Relaxed structures from a DFT study of gaseous NbF5(CO); name: carbonylpentafluoroniobium

They can include metastable forms and fragments. An ion may have rearranged or come apart. Learned potentials proposed many of the starting structures.

The neutral form of NbF5(CO) (1 C, 5 F, 1 Nb and 1 O atoms, singlet), relaxed in ωB97X-D3(BJ):
8
pbc="F F F"
Nb 0.235 -0.4 0.574
F -1.131 -1.478 -0.101
F 1.313 -1.028 -0.814
F 1.355 1.091 0.666
F -1.09 0.646 1.37
F 0.826 -1.394 1.987
C -0.58 0.981 -1.403
O -0.928 1.581 -2.279

The cation of NbF5(CO) (1 C, 5 F, 1 Nb and 1 O atoms, charge +1, doublet), relaxed in ωB97X-D3(BJ):
8
pbc="F F F"
Nb 0.925 -0.758 0.187
F 0.241 -1.186 -1.42
F 2.43 -1.722 0.212
F 1.566 0.917 0.323
F -1.061 0.484 0.204
F 0.055 -1.397 1.621
C -1.577 1.57 -0.638
O -2.579 2.091 -0.489

The anion of NbF5(CO) (1 C, 5 F, 1 Nb and 1 O atoms, charge -1, doublet), relaxed in ωB97X-D3(BJ):
8
pbc="F F F"
Nb 0.278 -0.285 0.371
F -0.993 -1.576 -0.242
F 1.582 -0.914 -0.957
F 1.148 1.416 0.444
F -0.944 0.257 1.811
F 1.254 -1.278 1.689
C -0.871 0.892 -1.171
O -1.454 1.488 -1.944

The neutral form of NbF4(CO) (1 C, 4 F, 1 Nb and 1 O atoms, doublet), relaxed in ωB97X-D3(BJ):
7
pbc="F F F"
Nb -0.082 -0.437 -0.508
F 0.451 1.012 -1.579
F 1.562 -1.131 0.073
F -1.747 -0.587 0.334
F -0.528 -1.701 -1.83
C 0.139 1.075 1.316
O 0.205 1.769 2.193

The cation of NbF4(CO) (1 C, 4 F, 1 Nb and 1 O atoms, charge +1, singlet), relaxed in ωB97X-D3(BJ):
7
pbc="F F F"
Nb -0.095 -0.502 -0.586
F 0.151 1.041 -1.479
F 1.356 -1.193 0.225
F -1.661 -0.685 0.286
F -0.317 -1.653 -1.941
C 0.215 1.135 1.33
O 0.35 1.857 2.166

The anion of NbF4(CO) (1 C, 4 F, 1 Nb and 1 O atoms, charge -1, triplet), relaxed in ωB97X-D3(BJ):
7
pbc="F F F"
Nb -0.104 -0.367 -0.302
F 1.31 -0.289 -1.64
F 0.868 -1.858 0.497
F -1.72 -1.138 0.463
F -1.26 0.496 -1.617
C 0.327 1.137 0.936
O 0.579 2.019 1.662
